Relaxed crystal structures

TlYS2 (R-3m), relaxed in r2SCAN:
{"group": "R-3m", "cell": {"a": 4.019, "c": 22.497}, "sites": [["Tl", "3a", 0, 0, 0], ["Y", "3b", 0, 0, 0.5], ["S", "6c", 0, 0, 0.2328]]}

YInS2 (R-3m), relaxed in r2SCAN:
{"group": "R-3m", "cell": {"a": 3.986, "c": 22.47}, "sites": [["In", "3a", 0, 0, 0], ["Y", "3b", 0, 0, 0.5], ["S", "6c", 0, 0, 0.2337]]}

TlYS2 (P63/mmc), relaxed in r2SCAN:
{"group": "P6_3/mmc", "cell": {"a": 4.011, "c": 15.041}, "sites": [["Y", "2a", 0, 0, 0], ["Tl", "2d", "1/3", "2/3", 0.75], ["S", "4f", "1/3", "2/3", 0.0992]]}

Y2SnS4 (R-3m), relaxed in r2SCAN:
{"group": "R-3m", "cell": {"a": 4.048, "c": 38.598}, "sites": [["Sn", "3a", 0, 0, 0], ["Y", "6c", 0, 0, 0.4249], ["S", "6c", 0, 0, 0.1225], ["S", "6c", 0, 0, 0.288]]}

Y2TeS2 (P-3m1), relaxed in r2SCAN:
{"group": "P-3m1", "cell": {"a": 4.481, "c": 7.66}, "sites": [["Te", "1a", 0, 0, 0], ["Y", "2d", "1/3", "2/3", 0.2687], ["S", "2d", "1/3", "2/3", 0.6345]]}

Y2TeS2 (Immm), relaxed in r2SCAN:
{"group": "Immm", "cell": {"a": 4.196, "b": 5.356, "c": 13.475}, "sites": [["Y", "4i", 0, 0, 0.1665], ["Te", "2b", 0, 0.5, 0.5], ["S", "4j", 0.5, 0, 0.2966]]}

Y2SeS2 (P-3m1), relaxed in r2SCAN:
{"group": "P-3m1", "cell": {"a": 4.395, "c": 7.35}, "sites": [["Se", "1a", 0, 0, 0], ["Y", "2d", "1/3", "2/3", 0.2514], ["S", "2d", "1/3", "2/3", 0.639]]}

TlYS2 (P-3m1), relaxed in r2SCAN:
{"group": "P-3m1", "cell": {"a": 4, "c": 7.668}, "sites": [["Y", "1a", 0, 0, 0], ["Tl", "1b", 0, 0, 0.5], ["S", "2d", "1/3", "2/3", 0.1961]]}

YAgS2 (P3m1), relaxed in r2SCAN:
{"group": "P3m1", "cell": {"a": 4.033, "c": 6.636}, "sites": [["Y", "1a", 0, 0, 0], ["S", "1b", "1/3", "2/3", 0.2346], ["S", "1c", "2/3", "1/3", 0.7937], ["Ag", "1c", "2/3", "1/3", 0.4221]]}
